Relaxed structures: Ni2CuAuSe8

In Ni2CuAuSe8, every Cu atom was replaced by Co or Ag. Each began in the structure of Ni2CuAuSe8, and the atoms and the lattice relaxed within its symmetry.

Ni2CuAuSe8 (C2/m), relaxed in r2SCAN (VASP):
{"group": "C2/m", "cell": {"a": 9.759, "b": 7.295, "c": 8.407, "beta": 124.18}, "sites": [["Au", "2d", 0, 0.5, 0.5], ["Cu", "2c", 0, 0, 0.5], ["Ni", "4e", 0.25, 0.25, 0], ["Se", "4i", 0.0485, 0, 0.8971], ["Se", "4i", 0.0487, 0.5, 0.8978], ["Se", "8j", 0.1926, 0.2408, 0.683]]}

Ni2CuAuSe8 (C2/m), relaxed in PBEsol (GPAW):
{"group": "C2/m", "cell": {"a": 9.293, "b": 7.287, "c": 8.058, "beta": 123.97}, "sites": [["Au", "2d", 0, 0.5, 0.5], ["Cu", "2c", 0, 0, 0.5], ["Ni", "4e", 0.25, 0.25, 0], ["Se", "4i", 0.0446, 0.5, 0.8804], ["Se", "4i", 0.0446, 0, 0.8809], ["Se", "8j", 0.2107, 0.2392, 0.6817]]}

Ni2CoAuSe8 (C2/m), relaxed in PBEsol (GPAW) (doubtful: it relaxed to a cell whose proportions differ from the given one's by over 8%):
{"group": "C2/m", "cell": {"a": 9.473, "b": 7.285, "c": 7.855, "beta": 126.99}, "sites": [["Au", "2d", 0, 0.5, 0.5], ["Co", "2c", 0, 0, 0.5], ["Ni", "4e", 0.25, 0.25, 0], ["Se", "4i", 0.0427, 0, 0.8311], ["Se", "4i", 0.0451, 0.5, 0.8603], ["Se", "8j", 0.2178, 0.2305, 0.673]]}

Ni2AgAuSe8 (C2/m), relaxed in PBEsol (GPAW):
{"group": "C2/m", "cell": {"a": 9.243, "b": 7.376, "c": 8.184, "beta": 123.0}, "sites": [["Ag", "2c", 0, 0, 0.5], ["Au", "2d", 0, 0.5, 0.5], ["Ni", "4e", 0.25, 0.25, 0], ["Se", "4i", 0.046, 0, 0.8833], ["Se", "4i", 0.0474, 0.5, 0.8866], ["Se", "8j", 0.2188, 0.2531, 0.6919]]}
